Relaxed point defects in Zn4SeS3 (R3m)

Each is one defect in a periodic cell, named by the atoms that it adds and removes. Nearby atoms may have rearranged, and its site needn't be the most stable one. Unless it was free, the lattice is the bulk crystal's, which may come from another functional.

P in place of one S atom (PS20Se7Zn28, charge +1), relaxed in r2SCAN:
56
Lattice="-9.6476 3.342 0 -1.9295 10.0261 0 -1.9295 -1.114 -12.6116" pbc="T T T"
Zn -3.809 2.281 -12.605
Zn -11.509 8.91 -12.608
Zn -5.723 5.53 -12.447
Zn -7.704 9 -12.442
P -4.335 8.621 -10.678
S -7.762 2.143 -10.356
S -3.906 2.18 -10.296
S -9.711 5.594 -10.337
S -11.675 8.858 -10.301
S -5.935 5.397 -10.163
S -7.909 8.927 -10.163
Zn -3.993 6.586 -9.585
Zn -5.885 9.963 -9.579
Zn -5.831 3.195 -9.492
Zn -9.369 3.506 -9.528
Zn -11.656 6.655 -9.54
Zn -7.781 6.692 -9.514
Zn -9.827 9.989 -9.478
S -9.703 3.318 -7.266
S -5.823 3.295 -7.174
S -1.952 3.347 -7.217
S -7.767 6.659 -7.187
S -3.9 6.669 -7.234
S -9.692 10.029 -7.17
S -5.801 9.997 -7.234
Zn -1.973 1.134 -6.514
Zn -7.737 4.431 -6.466
Zn -3.889 4.442 -6.477
Zn -9.672 7.802 -6.454
Zn -5.828 7.771 -6.491
Zn -11.619 11.106 -6.483
Zn -7.718 11.096 -6.469
S -1.903 1.152 -4.147
S -7.691 4.478 -4.134
S -3.834 4.451 -4.137
S -9.646 7.841 -4.123
S -5.786 7.802 -4.121
S -7.688 11.128 -4.142
S -11.557 11.151 -4.121
Zn -3.842 8.938 -3.827
Zn -3.858 2.227 -3.385
Zn -7.665 2.255 -3.448
Zn -9.591 5.614 -3.429
Zn -5.733 5.56 -3.387
Zn -1.934 5.568 -3.355
Zn -7.71 8.934 -3.365
Se -9.572 5.73 -1.001
Se -9.491 12.232 -1.017
Se -3.747 2.215 -0.944
Se -5.696 5.639 -0.935
Se -1.896 5.633 -0.913
Se -7.59 8.99 -0.926
Zn -5.661 3.37 -0.082
Se -3.577 9.071 -0.056
Zn -9.104 3.654 -0.037
Zn -7.619 6.772 -0.048

P in place of one S atom (PS20Se7Zn28, charge +3), relaxed in r2SCAN:
56
Lattice="-9.6476 3.342 0 -1.9295 10.0261 0 -1.9295 -1.114 -12.6116" pbc="T T T"
Zn -3.813 2.257 -12.598
Zn -11.551 8.924 -12.589
Zn -7.782 9.018 -12.452
Zn -5.758 5.494 -12.431
P -4.423 8.586 -10.768
S -7.749 2.156 -10.352
S -3.868 2.151 -10.301
S -9.713 5.601 -10.334
S -11.703 8.912 -10.294
S -5.927 5.387 -10.16
S -7.916 8.901 -10.178
Zn -5.809 3.166 -9.473
Zn -4.029 6.54 -9.502
Zn -11.651 6.678 -9.524
Zn -7.789 6.673 -9.486
Zn -9.824 10.005 -9.472
Zn -5.96 9.969 -9.522
Zn -9.286 3.554 -9.445
S -9.687 3.322 -7.232
S -5.805 3.292 -7.175
S -1.945 3.37 -7.223
S -7.754 6.66 -7.179
S -3.889 6.692 -7.213
S -9.673 10.021 -7.181
S -5.785 9.996 -7.232
Zn -1.958 1.158 -6.525
Zn -7.723 4.434 -6.457
Zn -3.883 4.439 -6.474
Zn -5.835 7.77 -6.473
Zn -11.583 11.108 -6.472
Zn -7.72 11.094 -6.469
Zn -9.661 7.8 -6.45
S -1.899 1.156 -4.161
S -7.68 4.474 -4.13
S -3.835 4.454 -4.138
S -9.639 7.836 -4.12
S -5.784 7.804 -4.112
S -7.684 11.129 -4.148
S -11.555 11.152 -4.113
Zn -3.843 8.943 -3.861
Zn -7.662 2.248 -3.483
Zn -9.589 5.605 -3.469
Zn -3.851 2.222 -3.437
Zn -5.728 5.563 -3.417
Zn -1.929 5.568 -3.399
Zn -7.711 8.936 -3.402
Se -3.742 2.221 -0.968
Se -9.563 5.73 -1.015
Se -9.463 12.233 -1.031
Se -5.694 5.642 -0.946
Se -1.903 5.625 -0.923
Se -7.619 8.991 -0.94
Zn -5.668 3.371 -0.059
Se -3.597 9.063 -0.085
Zn -9.059 3.658 -0.01
Zn -7.638 6.766 -0.023

P in place of one S atom (PS20Se7Zn28, charge +2, atomic moments summing to 0.7 μB), relaxed in r2SCAN:
56
Lattice="-9.6476 3.342 0 -1.9295 10.0261 0 -1.9295 -1.114 -12.6116" pbc="T T T"
Zn -3.808 2.272 -12.596
Zn -11.524 8.921 -12.596
Zn -5.737 5.525 -12.444
Zn -7.735 9.003 -12.444
P -4.373 8.607 -10.73
S -7.762 2.151 -10.354
S -3.889 2.161 -10.295
S -9.716 5.594 -10.337
S -11.685 8.891 -10.298
S -5.928 5.397 -10.168
S -7.911 8.905 -10.171
Zn -5.825 3.186 -9.484
Zn -9.333 3.528 -9.477
Zn -4.01 6.57 -9.547
Zn -11.657 6.669 -9.531
Zn -7.787 6.674 -9.495
Zn -9.82 9.997 -9.473
Zn -5.924 9.959 -9.55
S -9.698 3.319 -7.242
S -5.816 3.294 -7.177
S -1.954 3.356 -7.22
S -7.761 6.66 -7.181
S -3.897 6.677 -7.229
S -9.686 10.024 -7.175
S -5.796 9.995 -7.236
Zn -1.97 1.144 -6.518
Zn -7.731 4.433 -6.462
Zn -3.889 4.441 -6.473
Zn -9.67 7.799 -6.455
Zn -5.829 7.771 -6.485
Zn -11.606 11.105 -6.479
Zn -7.721 11.095 -6.473
S -1.901 1.147 -4.153
S -3.839 4.448 -4.132
S -7.688 4.473 -4.132
S -9.644 7.839 -4.123
S -5.787 7.8 -4.117
S -7.69 11.13 -4.148
S -11.557 11.15 -4.118
Zn -3.843 8.935 -3.837
Zn -7.666 2.25 -3.463
Zn -9.593 5.609 -3.456
Zn -3.855 2.218 -3.412
Zn -5.735 5.559 -3.4
Zn -1.934 5.566 -3.378
Zn -7.711 8.938 -3.391
Se -3.739 2.216 -0.953
Se -9.567 5.735 -1.012
Se -9.475 12.233 -1.021
Se -5.691 5.641 -0.937
Se -1.896 5.633 -0.916
Se -7.599 8.992 -0.935
Zn -5.662 3.37 -0.069
Se -3.573 9.077 -0.076
Zn -9.066 3.67 -0.02
Zn -7.628 6.771 -0.035

P in place of one S atom (PS20Se7Zn28, atomic moments summing to 0.7 μB), relaxed in r2SCAN:
56
Lattice="-9.6476 3.342 0 -1.9295 10.0261 0 -1.9295 -1.114 -12.6116" pbc="T T T"
Zn -11.571 2.252 -12.602
Zn -11.592 8.911 -12.586
S -7.707 2.235 -10.302
S -3.849 2.235 -10.313
S -9.647 5.567 -10.296
S -5.792 5.575 -10.309
S -11.57 8.917 -10.281
S -7.714 8.923 -10.294
S -3.854 8.921 -10.29
Zn -3.859 6.686 -9.556
Zn -3.852 0.013 -9.539
Zn -9.633 3.337 -9.538
Zn -5.771 3.347 -9.549
Zn -11.569 6.683 -9.538
Zn -7.715 6.69 -9.546
Zn -9.64 10.035 -9.531
S -9.641 3.337 -7.211
S -5.783 3.339 -7.214
S -1.928 3.338 -7.209
S -7.718 6.684 -7.223
S -3.83 6.673 -7.243
S -9.641 10.024 -7.204
S -5.776 10.008 -7.21
Zn -5.766 1.103 -6.464
Zn -1.923 1.104 -6.457
Zn -7.71 4.46 -6.463
Zn -3.851 4.462 -6.463
Zn -11.573 11.135 -6.453
Zn -9.637 7.795 -6.448
Zn -5.748 7.75 -6.407
S -1.907 1.153 -4.118
S -7.738 4.418 -4.123
S -3.88 4.468 -4.123
S -9.652 7.818 -4.11
P -5.785 7.815 -4.113
S -11.576 11.142 -4.116
S -7.707 11.124 -4.117
Zn -7.71 2.201 -3.379
Zn -3.851 2.231 -3.39
Zn -9.624 5.593 -3.384
Zn -5.84 5.6 -3.426
Zn -1.942 5.573 -3.389
Zn -3.902 8.927 -3.416
Zn -7.679 8.88 -3.34
Se -3.857 2.241 -0.93
Se -9.636 5.585 -0.927
Se -5.785 5.576 -0.949
Se -1.933 5.589 -0.932
Se -7.731 8.929 -0.887
Se -3.842 8.938 -0.924
Se -9.647 12.251 -0.92
Zn -5.794 3.343 -0.005
Zn -1.922 3.357 -0.023
Zn -7.704 6.686 0
Zn -3.872 6.706 -0.019
Zn -5.784 10.035 -0.001

P in place of one S atom (PS47Se16Zn64, charge -1), relaxed in r2SCAN:
128
Lattice="-15.4362 0 0 -7.7181 -13.3681 0 -7.7181 4.456 12.6116" pbc="T T T"
Zn -9.627 -10.035 0.008
Zn -5.805 -10.039 0.007
Zn -13.509 -3.322 0.007
Zn -1.934 -3.318 0.008
Zn -11.595 -0.011 0.008
Zn -3.842 -0.005 0.008
Zn -15.439 0 0.06
S -21.208 -10.015 2.323
S -17.365 -10.026 2.318
S -13.508 -10.025 2.318
S -9.659 -10.009 2.324
S -19.297 -6.682 2.316
S -15.439 -6.685 2.318
S -11.575 -6.684 2.316
S -7.717 -6.686 2.317
S -17.376 -3.358 2.323
S -13.502 -3.364 2.323
S -9.648 -3.345 2.317
S -5.791 -3.343 2.317
P -15.437 0.001 2.316
S -11.556 0 2.324
S -7.719 -0.003 2.316
S -3.881 0.006 2.323
Zn -9.582 -12.288 3.047
Zn -15.437 -2.151 3.047
Zn -13.571 1.074 3.047
Zn -17.37 -12.261 3.065
Zn -13.506 -12.259 3.065
Zn -19.303 -8.909 3.064
Zn -15.437 -8.91 3.065
Zn -11.568 -8.91 3.065
Zn -7.712 -8.93 3.059
Zn -17.373 -5.558 3.063
Zn -13.502 -5.565 3.065
Zn -9.645 -5.571 3.065
Zn -5.79 -5.567 3.065
Zn -11.595 -2.223 3.059
Zn -7.721 -2.229 3.065
Zn -3.848 -2.213 3.059
S -23.152 -8.92 5.405
S -19.292 -8.912 5.405
S -15.436 -8.913 5.405
S -11.578 -8.913 5.406
S -21.223 -5.57 5.406
S -17.366 -5.572 5.404
S -13.507 -5.574 5.405
S -9.647 -5.573 5.405
S -19.291 -2.224 5.405
S -15.437 -2.249 5.42
S -11.583 -2.228 5.405
S -7.719 -2.229 5.406
S -17.382 1.122 5.42
S -13.488 1.122 5.421
S -9.647 1.113 5.405
S -5.791 1.115 5.406
Zn -23.153 -11.164 6.148
Zn -17.345 -1.102 6.148
Zn -13.527 -1.103 6.147
Zn -19.301 -11.143 6.162
Zn -15.437 -11.143 6.16
Zn -11.569 -11.144 6.163
Zn -21.227 -7.805 6.155
Zn -17.368 -7.794 6.16
Zn -13.502 -7.797 6.16
Zn -9.642 -7.807 6.156
Zn -11.581 -4.45 6.156
Zn -7.717 -4.456 6.157
Zn -19.289 -4.447 6.157
Zn -15.436 -4.448 6.163
Zn -9.657 -1.114 6.157
Zn -5.781 -1.112 6.156
S -25.081 -7.801 8.496
S -21.227 -7.8 8.495
S -17.369 -7.797 8.492
S -13.503 -7.798 8.492
S -23.155 -4.457 8.495
S -19.296 -4.454 8.496
S -15.436 -4.453 8.497
S -11.577 -4.456 8.496
S -21.224 -1.117 8.495
S -17.364 -1.115 8.496
S -13.51 -1.115 8.495
S -9.651 -1.117 8.497
S -19.292 2.224 8.497
S -15.436 2.224 8.495
S -11.582 2.224 8.497
S -7.719 2.223 8.492
Zn -25.081 -10.032 9.249
Zn -21.228 -10.031 9.249
Zn -17.372 -10.029 9.247
Zn -13.501 -10.029 9.248
Zn -23.154 -6.685 9.25
Zn -15.436 -6.676 9.247
Zn -21.224 -3.34 9.25
Zn -17.362 -3.337 9.249
Zn -13.51 -3.337 9.249
Zn -9.65 -3.341 9.25
Zn -19.289 0.001 9.249
Zn -15.437 0 9.248
Zn -11.585 0 9.249
Zn -19.296 -6.682 9.253
Zn -11.576 -6.684 9.253
Zn -7.719 0 9.253
Se -27.015 -6.689 11.698
Se -23.153 -6.684 11.695
Se -19.291 -6.684 11.697
Se -15.435 -6.688 11.67
Se -25.085 -3.343 11.695
Se -21.225 -3.34 11.696
Se -17.363 -3.346 11.694
Se -13.507 -3.348 11.693
Se -23.158 0.005 11.698
Se -19.298 0 11.694
Se -15.436 -0.002 11.696
Se -11.577 0.001 11.693
Se -21.227 3.342 11.672
Se -17.368 3.341 11.694
Se -13.503 3.344 11.694
Se -9.649 3.343 11.67
Zn -25.091 -5.573 12.606
Zn -21.217 -5.571 12.606
Zn -23.156 -2.218 12.606
Zn -19.288 -2.224 12.605
Zn -15.435 -2.229 12.604
Zn -11.585 -2.223 12.605
Zn -17.368 1.115 12.604
Zn -13.507 1.117 12.604
Zn -15.437 4.451 12.605
